Relaxed structures: Fm-3m MgO(100) on P-42m AgIn5Se8(001)

8 cells of MgO(100) on 2 of AgIn5Se8(001), with [011] along [010]; the film is strained by −1.8% and −1.8% in the plane and +1.3% along its normal. The learned potential PET-MAD placed the film on the substrate, for up to three pairs of terminations. DFT then relaxed up to 6 Å on each side of the interface, with the rest of the substrate held and the rest of the film rigid, and the same atoms of each slab alone.

The interface (4 Ag, 20 In, 72 Mg, 72 O and 32 Se atoms), relaxed in r2SCAN+rVV10:
200
Lattice="0 5.8092 0 -11.6184 0 0 0 0 56" pbc="T T F"
Ag -0.003 0.003 7.532
Se -7.252 1.457 7.67
Se -1.731 1.735 7.729
Se -9.887 4.085 7.728
Se -4.375 4.37 7.664
In -8.605 0.021 9.227
In -5.807 2.91 9.171
In -3.013 5.795 9.224
In -11.617 2.909 9.273
Se -10.284 1.287 10.902
Se -4.516 1.35 10.924
Se -7.105 4.465 10.926
Se -1.339 4.527 10.902
In -8.714 2.905 12.235
In -2.905 2.905 12.235
Se -7.115 1.306 13.543
Se -1.306 1.306 13.543
Se -10.313 4.504 13.543
Se -4.504 4.504 13.543
In -8.714 0 15.224
In -2.905 0 15.224
In -5.809 2.905 15.224
In 0 2.905 15.224
Se -10.017 1.601 16.739
Se -4.208 1.601 16.739
Se -7.41 4.208 16.739
Se -1.601 4.208 16.739
Ag -5.809 0 18.102
Ag 0 0 18.102
Se -7.41 1.601 19.466
Se -1.601 1.601 19.466
Se -10.017 4.208 19.466
Se -4.208 4.208 19.466
In -8.714 0 20.981
In -2.905 0 20.981
In -5.809 2.905 20.981
In 0 2.905 20.981
Se -10.313 1.306 22.662
Se -4.504 1.306 22.662
Se -7.115 4.504 22.662
Se -1.306 4.504 22.662
In -8.714 2.905 23.969
In -2.905 2.905 23.969
Se -7.131 1.276 25.282
Se -1.298 1.337 25.271
Se -10.323 4.468 25.272
Se -4.49 4.529 25.283
In -5.81 2.901 26.903
In -8.784 0.014 26.954
In -0.001 2.901 27.01
In -2.835 5.79 26.954
Se -4.091 1.721 28.421
Se -7.528 4.081 28.42
Se -10.184 1.431 28.499
Se -1.434 4.374 28.499
Ag -5.807 5.803 29.072
Mg -10.173 1.434 31.512
Mg -1.444 1.433 31.547
Mg -4.334 1.453 31.544
O -5.809 2.888 31.515
O 0 2.888 31.518
Mg -10.175 4.342 31.548
Mg -7.285 4.323 31.543
Mg -1.446 4.341 31.512
O -8.706 5.792 31.517
O -5.809 5.793 31.453
O -2.913 5.793 31.517
Mg -7.289 1.455 31.572
O -8.72 2.89 31.554
O -2.898 2.886 31.554
Mg -4.33 4.32 31.572
O 0 5.792 31.554
O -10.165 1.435 33.671
O -7.255 1.43 33.661
O -4.364 1.43 33.659
O -1.454 1.435 33.673
Mg -8.723 2.888 33.661
Mg -5.809 2.888 33.662
Mg -2.895 2.887 33.661
Mg 0 2.888 33.652
O -10.165 4.34 33.673
O -7.255 4.345 33.659
O -4.364 4.345 33.661
O -1.454 4.34 33.671
Mg -8.722 5.793 33.657
Mg -5.809 5.792 33.681
Mg -2.897 5.792 33.657
Mg 0 5.792 33.654
Mg -10.168 1.435 35.785
Mg -7.264 1.436 35.791
Mg -4.355 1.435 35.789
Mg -1.45 1.435 35.787
O -8.711 2.888 35.789
O -5.809 2.888 35.787
O -2.908 2.887 35.789
O 0 2.888 35.792
Mg -10.169 4.34 35.787
Mg -7.264 4.34 35.789
Mg -4.355 4.34 35.791
Mg -1.45 4.34 35.785
O -8.711 5.792 35.789
O -5.809 5.792 35.791
O -2.907 5.792 35.789
O 0 5.792 35.794
O -10.166 1.435 37.914
O -7.262 1.435 37.914
O -4.357 1.435 37.914
O -1.452 1.435 37.914
Mg -8.714 2.888 37.914
Mg -5.809 2.888 37.914
Mg -2.905 2.888 37.914
Mg 0 2.888 37.914
O -10.166 4.34 37.914
O -7.262 4.34 37.914
O -4.357 4.34 37.914
O -1.452 4.34 37.914
Mg -8.714 5.792 37.914
Mg -5.809 5.792 37.914
Mg -2.905 5.792 37.914
Mg 0 5.792 37.914
Mg -10.166 1.435 40.033
Mg -7.262 1.435 40.033
Mg -4.357 1.435 40.033
Mg -1.452 1.435 40.033
O -8.714 2.888 40.033
O -5.809 2.888 40.033
O -2.905 2.888 40.033
O 0 2.888 40.033
Mg -10.166 4.34 40.033
Mg -7.262 4.34 40.033
Mg -4.357 4.34 40.033
Mg -1.452 4.34 40.033
O -8.714 5.792 40.033
O -5.809 5.792 40.033
O -2.905 5.792 40.033
O 0 5.792 40.033
O -10.166 1.435 42.152
O -7.262 1.435 42.152
O -4.357 1.435 42.152
O -1.452 1.435 42.152
Mg -8.714 2.888 42.152
Mg -5.809 2.888 42.152
Mg -2.905 2.888 42.152
Mg 0 2.888 42.152
O -10.166 4.34 42.152
O -7.262 4.34 42.152
O -4.357 4.34 42.152
O -1.452 4.34 42.152
Mg -8.714 5.792 42.152
Mg -5.809 5.792 42.152
Mg -2.905 5.792 42.152
Mg 0 5.792 42.152
Mg -10.168 1.435 44.275
Mg -7.263 1.435 44.275
Mg -4.359 1.435 44.275
Mg -1.454 1.435 44.275
O -8.715 2.887 44.255
O -5.811 2.887 44.255
O -2.906 2.887 44.255
O -0.002 2.887 44.255
Mg -10.168 4.34 44.275
Mg -7.263 4.34 44.275
Mg -4.359 4.34 44.275
Mg -1.454 4.34 44.275
O -8.715 5.792 44.255
O -5.811 5.792 44.255
O -2.906 5.792 44.255
O -0.002 5.792 44.255
O -10.169 1.435 46.37
O -7.264 1.435 46.37
O -4.36 1.435 46.37
O -1.455 1.435 46.37
Mg -8.716 2.887 46.39
Mg -5.812 2.887 46.39
Mg -2.907 2.887 46.39
Mg -0.003 2.887 46.39
O -10.169 4.339 46.37
O -7.264 4.339 46.37
O -4.36 4.339 46.37
O -1.455 4.339 46.37
Mg -8.716 5.792 46.39
Mg -5.812 5.792 46.39
Mg -2.907 5.792 46.39
Mg -0.003 5.792 46.39
Mg -10.169 1.435 48.501
Mg -7.264 1.435 48.501
Mg -4.36 1.435 48.501
Mg -1.455 1.435 48.501
O -8.716 2.887 48.513
O -5.812 2.887 48.513
O -2.907 2.887 48.513
O -0.002 2.887 48.513
Mg -10.169 4.34 48.501
Mg -7.264 4.34 48.501
Mg -4.36 4.34 48.501
Mg -1.455 4.34 48.501
O -8.716 5.792 48.513
O -5.812 5.792 48.513
O -2.907 5.792 48.513
O -0.002 5.792 48.513

The strained slab of Fm-3m MgO(100) alone (72 Mg and 72 O atoms), relaxed in r2SCAN+rVV10:
144
Lattice="0 5.8092 0 -11.6184 0 0 0 0 30.24" pbc="T T F"
Mg -10.164 1.433 6.642
Mg -7.26 1.433 6.642
Mg -4.355 1.433 6.642
Mg -1.45 1.433 6.642
O -11.616 2.886 6.603
O -8.712 2.886 6.603
O -5.807 2.886 6.603
O -2.903 2.886 6.603
Mg -10.164 4.338 6.642
Mg -7.26 4.338 6.642
Mg -4.355 4.338 6.642
Mg -1.45 4.338 6.642
O -11.616 5.79 6.603
O -8.712 5.79 6.603
O -5.807 5.79 6.603
O -2.903 5.79 6.603
Mg -11.616 2.886 8.747
Mg -8.712 2.886 8.747
Mg -5.807 2.886 8.747
Mg -2.903 2.886 8.747
Mg -11.616 5.79 8.747
Mg -8.712 5.79 8.747
Mg -5.807 5.79 8.747
Mg -2.903 5.79 8.747
O -10.164 1.433 8.754
O -7.259 1.433 8.754
O -4.355 1.433 8.754
O -1.45 1.433 8.754
O -10.164 4.338 8.754
O -7.259 4.338 8.754
O -4.355 4.338 8.754
O -1.45 4.338 8.754
Mg -10.164 1.433 10.876
Mg -7.259 1.433 10.876
Mg -4.355 1.433 10.876
Mg -1.45 1.433 10.876
O -11.616 2.886 10.876
O -8.712 2.886 10.876
O -5.807 2.886 10.876
O -2.902 2.886 10.876
Mg -10.164 4.338 10.876
Mg -7.259 4.338 10.876
Mg -4.355 4.338 10.876
Mg -1.45 4.338 10.876
O -11.616 5.79 10.876
O -8.712 5.79 10.876
O -5.807 5.79 10.876
O -2.902 5.79 10.876
O -10.164 1.433 13
O -7.259 1.433 13
O -4.355 1.433 13
O -1.45 1.433 13
Mg -11.616 2.886 13
Mg -8.711 2.886 13
Mg -5.807 2.886 13
Mg -2.902 2.886 13
O -10.164 4.338 13
O -7.259 4.338 13
O -4.355 4.338 13
O -1.45 4.338 13
Mg -11.616 5.79 13
Mg -8.711 5.79 13
Mg -5.807 5.79 13
Mg -2.902 5.79 13
Mg -10.164 1.433 15.12
Mg -7.259 1.433 15.12
Mg -4.355 1.433 15.12
Mg -1.45 1.433 15.12
O -11.616 2.886 15.12
O -8.711 2.886 15.12
O -5.807 2.886 15.12
O -2.902 2.886 15.12
Mg -10.164 4.338 15.12
Mg -7.259 4.338 15.12
Mg -4.355 4.338 15.12
Mg -1.45 4.338 15.12
O -11.616 5.79 15.12
O -8.711 5.79 15.12
O -5.807 5.79 15.12
O -2.902 5.79 15.12
O -10.164 1.433 17.239
O -7.259 1.433 17.239
O -4.355 1.433 17.239
O -1.45 1.433 17.239
Mg -11.616 2.886 17.239
Mg -8.711 2.886 17.239
Mg -5.807 2.886 17.239
Mg -2.902 2.886 17.239
O -10.164 4.338 17.239
O -7.259 4.338 17.239
O -4.355 4.338 17.239
O -1.45 4.338 17.239
Mg -11.616 5.79 17.239
Mg -8.711 5.79 17.239
Mg -5.807 5.79 17.239
Mg -2.902 5.79 17.239
O -8.713 2.885 19.342
O -5.808 2.885 19.342
O -2.904 2.885 19.342
O 0.001 2.885 19.342
O -8.713 5.79 19.342
O -5.808 5.79 19.342
O -2.904 5.79 19.342
O 0.001 5.79 19.342
Mg -10.165 1.433 19.361
Mg -7.261 1.433 19.361
Mg -4.356 1.433 19.361
Mg -1.452 1.433 19.361
Mg -10.165 4.338 19.361
Mg -7.261 4.338 19.361
Mg -4.356 4.338 19.361
Mg -1.452 4.338 19.361
O -10.166 1.433 21.457
O -7.262 1.433 21.457
O -4.357 1.433 21.457
O -1.453 1.433 21.457
Mg -8.714 2.885 21.476
Mg -5.809 2.885 21.476
Mg -2.905 2.885 21.476
Mg 0 2.885 21.476
O -10.166 4.337 21.457
O -7.262 4.337 21.457
O -4.357 4.337 21.457
O -1.453 4.337 21.457
Mg -8.714 5.79 21.476
Mg -5.809 5.79 21.476
Mg -2.905 5.79 21.476
Mg 0 5.79 21.476
Mg -10.167 1.433 23.587
Mg -7.262 1.433 23.587
Mg -4.357 1.433 23.587
Mg -1.453 1.433 23.587
O -8.714 2.885 23.599
O -5.809 2.885 23.599
O -2.905 2.885 23.599
O 0 2.885 23.599
Mg -10.167 4.338 23.587
Mg -7.262 4.338 23.587
Mg -4.357 4.338 23.587
Mg -1.453 4.338 23.587
O -8.714 5.79 23.599
O -5.809 5.79 23.599
O -2.905 5.79 23.599
O 0 5.79 23.599
